Relaxed point defects in Sr4Zr3O10 (Pbca)

Each is one defect in a periodic cell, named by the atoms that it adds and removes. Nearby atoms may have rearranged, and its site needn't be the most stable one. Unless it was free, the lattice is the bulk crystal's, which may come from another functional.

F in place of one O atom (FO159Sr64Zr48, charge +1), loosely relaxed in r2SCAN:
272
Lattice="0 11.6633 0 -11.6338 5.8316 0 0 0 29.1255" pbc="T T T"
Zr -2.908 2.915 -0.002
Zr -5.815 5.831 0
Zr -8.723 8.746 -0.003
Zr -2.907 8.746 0
Zr -5.817 11.663 -0.001
Zr -8.726 14.578 -0.003
O -1.248 1.663 0.311
O -7.477 4.579 0.309
O -1.661 4.579 0.312
O -7.062 7.496 0.309
O -1.246 7.495 0.308
O -7.478 10.412 0.308
O -1.661 10.411 0.311
O -7.064 13.328 0.31
Sr -5.847 3.082 2.031
Sr -0.023 3.082 2.021
Sr -8.695 5.997 2.029
Sr -2.879 5.999 2.036
Sr -5.84 8.914 2.03
Sr -0.029 8.91 2.029
Sr -8.697 11.828 2.032
Sr -2.882 11.829 2.031
O -3.322 2.817 2.057
O -11.217 5.729 2.053
O -5.399 5.727 2.055
O -9.135 8.644 2.05
O -3.318 8.645 2.056
O -11.221 11.566 2.051
O -5.402 11.562 2.052
O -9.141 14.48 2.051
O -1.241 1.673 3.826
O -7.471 4.579 3.822
O -1.648 4.572 3.829
O -7.064 7.495 3.818
O -1.248 7.493 3.827
O -7.469 10.409 3.822
O -1.657 10.415 3.822
O -7.07 13.326 3.817
Zr -2.924 2.908 4.119
Zr -5.807 5.824 4.123
Zr -8.725 8.738 4.112
Zr -2.914 8.74 4.124
Zr -11.623 11.657 4.114
Zr -5.808 11.658 4.12
Zr -8.732 14.572 4.116
Zr -11.625 17.478 4.112
O -4.563 4.17 4.403
O -9.979 7.091 4.381
O -4.154 7.085 4.393
O -10.381 9.999 4.366
O -4.566 10 4.388
O -9.973 12.916 4.383
O -4.155 12.916 4.389
O -10.386 15.832 4.388
Sr -0.067 2.747 5.9
Sr -8.673 5.669 5.99
Sr -2.832 5.672 5.993
Sr -5.879 8.575 5.985
Sr -0.055 8.566 5.977
Sr -8.672 11.49 5.988
Sr -2.841 11.509 5.987
Sr -5.894 14.407 5.984
O -2.524 3.03 6.183
O -6.187 5.948 6.177
O -0.338 5.926 6.185
O -8.379 8.858 6.182
O -2.542 8.874 6.181
O -6.184 11.774 6.174
O -0.347 11.805 6.18
O -8.376 14.693 6.176
F -11.182 8.91 8.297
O -5.479 3.036 8.385
O -9.107 5.976 8.386
O -3.28 5.969 8.389
O -5.485 8.86 8.394
O -9.075 11.769 8.391
O -3.3 11.757 8.382
O -11.271 14.624 8.393
Sr -11.58 17.253 8.548
Sr -3.008 2.738 8.551
Sr -5.763 5.678 8.556
Sr -8.683 8.575 8.576
Sr -2.974 8.588 8.561
Sr -5.778 11.497 8.557
Sr -11.565 11.608 8.583
Sr -8.766 14.4 8.56
O -1.237 1.306 10.039
O -1.595 4.189 10.035
O -7.481 4.181 10.184
O -7.075 7.098 10.175
O -1.258 7.101 10.215
O -7.465 9.996 10.208
O -1.637 10.026 10.16
O -7.073 12.913 10.189
Zr -8.725 5.828 10.432
Zr -2.893 5.817 10.43
Zr -8.713 11.647 10.442
Zr -2.891 11.677 10.421
Zr -5.835 14.571 10.435
Zr -5.802 8.738 10.454
Zr -0.004 8.745 10.456
Zr -0.048 2.917 10.582
O -4.542 4.558 10.74
O -10.001 7.526 10.698
O -10.405 10.394 10.692
O -4.534 10.405 10.738
O -4.163 13.328 10.739
O -10.381 16.244 10.741
O -4.154 7.478 10.752
O -9.987 13.31 10.756
O -0.478 2.799 12.505
O -2.469 5.675 12.499
O -8.331 5.757 12.504
Sr -5.795 5.99 12.527
O -6.218 8.638 12.514
O -0.408 8.675 12.518
Sr -8.716 8.894 12.538
Sr -2.932 8.925 12.525
O -8.324 11.544 12.509
O -2.475 11.596 12.495
Sr -5.793 11.825 12.525
Sr -11.595 11.864 12.542
O -6.223 14.481 12.511
Sr -8.748 14.749 12.534
Sr -3.011 3.079 12.562
Sr -11.598 5.946 12.564
O -4.567 4.569 14.245
O -9.993 7.489 14.224
O -4.146 7.487 14.24
O -10.394 10.395 14.227
O -4.558 10.405 14.234
O -9.977 13.318 14.243
O -4.169 13.318 14.263
O -10.379 16.234 14.264
Zr -8.726 5.836 14.572
Zr -2.902 5.823 14.559
Zr -11.631 8.742 14.613
Zr -5.803 8.742 14.569
Zr -8.732 11.649 14.568
Zr -2.907 11.663 14.565
Zr -11.63 14.574 14.581
Zr -5.831 14.574 14.575
O -1.236 1.238 14.873
O -1.666 4.146 14.882
O -7.491 4.16 14.858
O -7.058 7.075 14.861
O -1.235 7.065 14.851
O -7.479 9.983 14.858
O -1.663 9.991 14.858
O -7.07 12.902 14.86
Sr -2.896 2.749 16.624
O -5.413 3.019 16.61
Sr -5.838 5.666 16.615
Sr -0.033 5.671 16.623
O -9.144 5.95 16.609
O -3.315 5.93 16.603
Sr -8.68 8.583 16.625
Sr -2.876 8.579 16.614
O -11.204 8.848 16.614
O -5.397 8.848 16.608
Sr -5.841 11.498 16.611
Sr -0.029 11.486 16.625
O -9.145 11.751 16.608
O -3.319 11.761 16.606
Sr -8.701 14.406 16.614
O -11.222 14.672 16.615
O -1.252 1.259 18.376
O -7.477 4.172 18.373
O -1.651 4.172 18.375
O -7.07 7.091 18.373
O -1.254 7.089 18.379
O -7.468 10.005 18.377
O -1.654 10.005 18.376
O -7.073 12.92 18.372
Zr -5.815 2.925 18.693
Zr -8.732 5.842 18.693
Zr -2.915 5.839 18.69
Zr -11.627 8.755 18.708
Zr -5.806 8.756 18.693
Zr -8.732 11.671 18.694
Zr -2.915 11.672 18.691
Zr -11.627 14.587 18.699
O -4.575 4.587 18.933
O -9.969 7.504 18.949
O -4.149 7.503 18.935
O -10.392 10.418 18.945
O -4.573 10.42 18.937
O -9.968 13.334 18.939
O -4.153 13.336 18.933
O -10.391 16.252 18.937
Sr -0.056 0.164 20.57
Sr -2.862 3.083 20.569
Sr -5.868 6 20.568
Sr -0.056 6.001 20.571
Sr -8.664 8.915 20.57
Sr -2.856 8.916 20.569
Sr -5.87 11.832 20.568
Sr -8.672 14.748 20.569
O -0.368 2.803 20.74
O -8.36 5.719 20.734
O -2.55 5.716 20.733
O -6.171 8.635 20.735
O -0.362 8.637 20.739
O -8.36 11.55 20.735
O -2.549 11.552 20.734
O -6.178 14.468 20.735
O -3.272 2.801 22.953
O -11.271 5.717 22.952
O -5.455 5.717 22.952
O -9.085 8.633 22.951
O -3.269 8.633 22.952
O -11.271 11.548 22.952
O -5.455 11.549 22.952
O -9.086 14.466 22.952
Sr -5.761 3.084 23.135
Sr -8.781 6 23.133
Sr -2.966 6 23.133
Sr -11.576 8.914 23.138
Sr -5.758 8.915 23.136
Sr -8.781 11.833 23.133
Sr -2.966 11.831 23.134
Sr -11.576 14.747 23.137
O -1.246 1.667 24.745
O -7.479 4.583 24.746
O -1.662 4.582 24.743
O -7.062 7.499 24.746
O -1.246 7.498 24.746
O -7.479 10.415 24.745
O -1.662 10.414 24.745
O -7.063 13.331 24.746
Zr -0.008 0.008 25.004
Zr -2.901 2.924 25.004
Zr -5.824 5.84 25.004
Zr -0.008 5.839 25.004
Zr -8.716 8.756 25.004
Zr -2.9 8.755 25.004
Zr -5.824 11.672 25.004
Zr -8.717 14.587 25.004
O -4.565 4.17 25.309
O -9.977 7.086 25.308
O -4.16 7.086 25.308
O -10.381 10.002 25.309
O -4.565 10.002 25.309
O -9.978 12.918 25.308
O -4.16 12.917 25.309
O -10.382 15.833 25.31
O -2.494 3.017 27.078
Sr -8.75 5.665 27.085
Sr -2.936 5.665 27.084
O -6.228 5.932 27.077
O -0.415 5.931 27.076
Sr -11.606 8.581 27.084
Sr -5.789 8.58 27.085
O -8.31 8.848 27.076
O -2.496 8.848 27.077
Sr -8.751 11.497 27.084
Sr -2.937 11.497 27.085
O -6.23 11.764 27.076
O -0.415 11.765 27.077
Sr -11.608 14.412 27.085
Sr -5.79 14.412 27.086
O -8.311 14.68 27.076
O -4.572 4.16 28.823
O -9.97 7.077 28.82
O -4.151 7.076 28.824
O -10.39 9.991 28.822
O -4.573 9.991 28.825
O -9.969 12.909 28.82
O -4.152 12.909 28.824
O -10.39 15.824 28.82
Zr 0 5.831 29.121
Zr 0 11.661 29.122
